Relaxed structures: Im-3m Ta(110) on P-3m1 Zr5Te6(10-10)

11 cells of Ta(110) on 1 of Zr5Te6(10-10), with [3-3-1] along [0001]; the film is strained by +1.4% and −2.0% in the plane and +0.5% along its normal. The learned potential PET-MAD placed the film on the substrate, for up to three pairs of terminations. DFT then relaxed up to 6 Å on each side of the interface, with the rest of the substrate held and the rest of the film rigid, and the same atoms of each slab alone.

The strained slab of Im-3m Ta(110) alone (Ta55), relaxed in r2SCAN+rVV10:
55
Lattice="7.1242 0 0 0 11.7704 0 0 0 22.4" pbc="T T F"
Ta 7.057 0.103 6.65
Ta 4.466 1.173 6.649
Ta 1.875 2.243 6.65
Ta 6.409 3.313 6.649
Ta 3.818 4.383 6.65
Ta 1.228 5.453 6.65
Ta 5.761 6.523 6.649
Ta 3.171 7.593 6.65
Ta 0.58 8.663 6.649
Ta 5.114 9.733 6.65
Ta 2.523 10.803 6.649
Ta 2.199 0.638 8.891
Ta 6.732 1.708 8.891
Ta 4.142 2.778 8.891
Ta 1.551 3.848 8.891
Ta 6.085 4.918 8.891
Ta 3.494 5.988 8.891
Ta 0.904 7.058 8.891
Ta 5.437 8.128 8.891
Ta 2.847 9.198 8.891
Ta 0.256 10.268 8.891
Ta 4.79 11.338 8.891
Ta 7.057 0.103 11.202
Ta 4.466 1.173 11.202
Ta 1.875 2.243 11.202
Ta 6.409 3.313 11.202
Ta 3.818 4.383 11.202
Ta 1.228 5.453 11.202
Ta 5.761 6.523 11.202
Ta 3.171 7.593 11.202
Ta 0.58 8.663 11.202
Ta 5.114 9.733 11.202
Ta 2.523 10.803 11.202
Ta 2.202 0.637 13.572
Ta 6.735 1.707 13.572
Ta 4.145 2.777 13.572
Ta 1.554 3.847 13.572
Ta 6.088 4.917 13.572
Ta 3.497 5.987 13.572
Ta 0.906 7.057 13.572
Ta 5.44 8.127 13.572
Ta 2.849 9.197 13.572
Ta 0.259 10.267 13.572
Ta 4.792 11.337 13.572
Ta 7.066 0.101 15.791
Ta 4.475 1.171 15.791
Ta 1.884 2.241 15.791
Ta 6.418 3.311 15.791
Ta 3.827 4.381 15.791
Ta 1.237 5.451 15.791
Ta 5.77 6.521 15.791
Ta 3.18 7.591 15.791
Ta 0.589 8.661 15.791
Ta 5.123 9.731 15.791
Ta 2.532 10.801 15.791

The interface (Ta55Te36Zr30), relaxed in r2SCAN+rVV10:
121
Lattice="7.1242 0 0 0 11.7704 0 0 0 44.8" pbc="T T F"
Te 5.378 1.959 7.206
Te 5.381 9.812 7.206
Te 5.219 5.888 7.272
Zr 3.686 3.669 8.61
Zr 3.681 8.107 8.611
Zr 3.761 11.766 8.775
Zr 6.866 4.023 8.86
Zr 6.869 7.748 8.861
Te 1.608 1.855 9.44
Te 1.87 5.887 9.43
Te 1.603 9.92 9.445
Te 5.706 0 10.742
Te 5.052 4.056 10.979
Te 5.051 7.717 10.977
Zr 3.521 1.638 11.741
Zr 3.519 10.129 11.741
Zr 0.013 2.351 11.893
Zr 0.04 5.886 11.915
Zr 0.013 9.416 11.894
Te 2.061 4.001 12.973
Te 2.061 7.769 12.973
Te 1.487 0 13.083
Te 5.063 5.885 14.061
Te 5.375 1.927 14.17
Te 5.375 9.843 14.17
Zr 0 4.134 14.918
Zr 0 7.636 14.918
Zr 3.481 0 15.283
Zr 3.562 3.746 15.591
Zr 3.562 8.025 15.591
Te 1.487 1.906 16.383
Te 1.487 9.865 16.383
Te 1.749 5.885 16.456
Te 5.375 0 17.509
Te 5.637 3.98 17.581
Te 5.637 7.791 17.581
Zr 3.562 2.139 18.373
Zr 3.562 9.631 18.373
Zr 3.643 5.885 18.681
Zr 0 1.751 19.046
Zr 0 10.019 19.046
Te 1.749 3.958 19.794
Te 1.749 7.813 19.794
Te 2.061 0 19.904
Te 5.637 5.885 20.881
Te 5.063 1.884 20.991
Te 5.063 9.886 20.991
Zr 7.119 0.015 21.949
Zr 0.015 3.53 21.979
Zr 3.572 7.543 22.042
Zr 0.002 8.221 22.003
Zr 3.595 4.218 22.076
Te 1.934 1.919 23.24
Te 1.575 5.87 23.197
Te 1.837 9.84 23.383
Te 5.574 4.121 24.326
Te 5.091 11.756 24.296
Te 5.389 7.826 24.372
Zr 6.979 1.698 25.559
Zr 3.566 5.878 25.559
Zr 3.727 2.475 25.654
Zr 6.926 10.073 25.795
Zr 3.559 9.436 25.897
Te 2.117 0.19 26.338
Te 1.408 3.987 26.286
Te 1.2 7.462 26.265
Ta 4.539 1.133 28.246
Ta 6.356 3.297 28.232
Ta 3.808 4.398 28.254
Ta 5.73 6.575 28.299
Ta 7.099 0.093 28.361
Ta 1.906 2.201 28.407
Ta 3.254 7.601 28.375
Ta 5.192 9.727 28.366
Ta 1.201 5.577 28.461
Ta 0.619 8.773 28.556
Ta 2.61 10.689 28.646
Ta 6.735 1.741 30.632
Ta 4.166 2.799 30.618
Ta 6.085 4.912 30.618
Ta 1.553 3.855 30.706
Ta 3.532 5.97 30.651
Ta 5.472 8.105 30.701
Ta 4.815 11.389 30.685
Ta 2.23 0.675 30.753
Ta 0.908 7.063 30.751
Ta 2.902 9.158 30.806
Ta 0.255 10.316 30.758
Ta 7.076 0.112 33.008
Ta 4.486 1.182 33.008
Ta 1.895 2.252 33.008
Ta 6.429 3.322 33.008
Ta 3.838 4.392 33.008
Ta 1.248 5.462 33.008
Ta 5.781 6.532 33.008
Ta 3.191 7.602 33.008
Ta 0.6 8.672 33.008
Ta 5.134 9.742 33.008
Ta 2.543 10.812 33.008
Ta 2.222 0.645 35.378
Ta 6.755 1.716 35.378
Ta 4.165 2.785 35.378
Ta 1.574 3.856 35.378
Ta 6.108 4.926 35.378
Ta 3.517 5.996 35.378
Ta 0.926 7.066 35.378
Ta 5.46 8.136 35.378
Ta 2.869 9.206 35.378
Ta 0.279 10.276 35.378
Ta 4.812 11.346 35.378
Ta 7.085 0.109 37.597
Ta 4.495 1.179 37.597
Ta 1.904 2.249 37.597
Ta 6.438 3.319 37.597
Ta 3.847 4.389 37.597
Ta 1.257 5.46 37.597
Ta 5.79 6.529 37.597
Ta 3.2 7.6 37.597
Ta 0.609 8.67 37.597
Ta 5.143 9.74 37.597
Ta 2.552 10.81 37.597

The interface (Ta55Te36Zr30), relaxed in r2SCAN+rVV10:
121
Lattice="7.1242 0 0 0 11.7704 0 0 0 44.8" pbc="T T F"
Te 4.979 0.004 7.18
Te 5.096 3.872 7.248
Te 5.085 7.908 7.248
Zr 6.787 1.847 8.482
Zr 6.783 9.93 8.483
Zr 3.619 5.884 8.802
Zr 3.65 2.047 8.956
Zr 3.651 9.735 8.96
Te 1.503 3.982 9.463
Te 1.505 7.797 9.451
Te 1.647 0.005 9.588
Te 5.554 5.887 10.739
Te 5.592 1.894 11.027
Te 5.592 9.874 11.03
Zr 3.54 3.904 11.607
Zr 3.535 7.861 11.606
Zr 3.582 11.769 11.962
Zr 0.035 4.101 12.279
Zr 0.037 7.669 12.276
Te 1.749 1.927 13.033
Te 1.749 9.843 13.033
Te 2.061 5.885 13.143
Te 5.637 0 14.121
Te 5.063 4.001 14.23
Te 5.063 7.769 14.23
Zr 3.562 1.606 15.318
Zr 0 2.383 15.318
Zr 0 5.885 15.318
Zr 0 9.387 15.318
Zr 3.562 10.164 15.318
Te 2.061 4.001 16.406
Te 2.061 7.769 16.406
Te 1.487 0 16.516
Te 5.063 5.885 17.494
Te 5.375 1.927 17.603
Te 5.375 9.843 17.603
Zr 0 4.134 18.351
Zr 0 7.636 18.351
Zr 3.481 0 18.716
Zr 3.562 3.746 19.024
Zr 3.562 8.025 19.024
Te 1.487 1.906 19.816
Te 1.487 9.865 19.816
Te 1.749 5.885 19.889
Te 5.375 0 20.941
Te 5.637 3.98 21.014
Te 5.637 7.791 21.014
Zr 3.563 2.128 21.785
Zr 3.571 9.644 21.818
Zr 3.62 5.874 22.067
Zr 7.085 1.782 22.439
Zr 7.118 9.994 22.429
Te 2.01 0.015 23.232
Te 1.788 3.922 23.269
Te 1.842 7.861 23.385
Te 5.602 5.904 24.322
Te 4.994 1.766 24.394
Te 5.144 9.838 24.451
Zr 7.109 0.005 25.488
Zr 6.942 3.396 25.62
Zr 3.713 4.199 25.676
Zr 3.739 7.568 25.857
Zr 7.119 8.279 25.852
Te 2.114 1.901 26.332
Te 1.398 5.702 26.343
Te 2.319 10.191 26.311
Ta 6.844 1.472 28.27
Ta 4.29 2.577 28.279
Ta 6.106 4.737 28.253
Ta 4.92 11.07 28.311
Ta 1.612 3.686 28.441
Ta 3.548 5.784 28.39
Ta 5.473 7.926 28.384
Ta 0.272 10.058 28.39
Ta 2.332 0.305 28.498
Ta 2.918 8.872 28.591
Ta 0.914 6.966 28.658
Ta 4.567 0.972 30.642
Ta 6.489 3.084 30.643
Ta 1.971 2.025 30.735
Ta 3.913 4.142 30.663
Ta 5.839 6.263 30.707
Ta 5.181 9.546 30.723
Ta 7.118 11.681 30.674
Ta 1.292 5.211 30.774
Ta 3.268 7.332 30.786
Ta 0.62 8.493 30.823
Ta 2.617 10.584 30.782
Ta 2.28 0.42 33.033
Ta 6.814 1.491 33.033
Ta 4.223 2.561 33.033
Ta 1.633 3.631 33.033
Ta 6.166 4.701 33.033
Ta 3.576 5.771 33.033
Ta 0.985 6.841 33.033
Ta 5.519 7.911 33.033
Ta 2.928 8.981 33.033
Ta 0.338 10.051 33.033
Ta 4.871 11.121 33.033
Ta 4.55 0.954 35.404
Ta 1.959 2.024 35.404
Ta 6.493 3.094 35.404
Ta 3.902 4.164 35.404
Ta 1.312 5.235 35.404
Ta 5.845 6.304 35.404
Ta 3.255 7.375 35.404
Ta 0.664 8.445 35.404
Ta 5.197 9.515 35.404
Ta 2.607 10.585 35.404
Ta 0.016 11.655 35.404
Ta 2.29 0.418 37.623
Ta 6.823 1.488 37.623
Ta 4.232 2.558 37.623
Ta 1.642 3.628 37.623
Ta 6.175 4.698 37.623
Ta 3.585 5.768 37.623
Ta 0.994 6.838 37.623
Ta 5.528 7.908 37.623
Ta 2.937 8.979 37.623
Ta 0.347 10.049 37.623
Ta 4.88 11.119 37.623
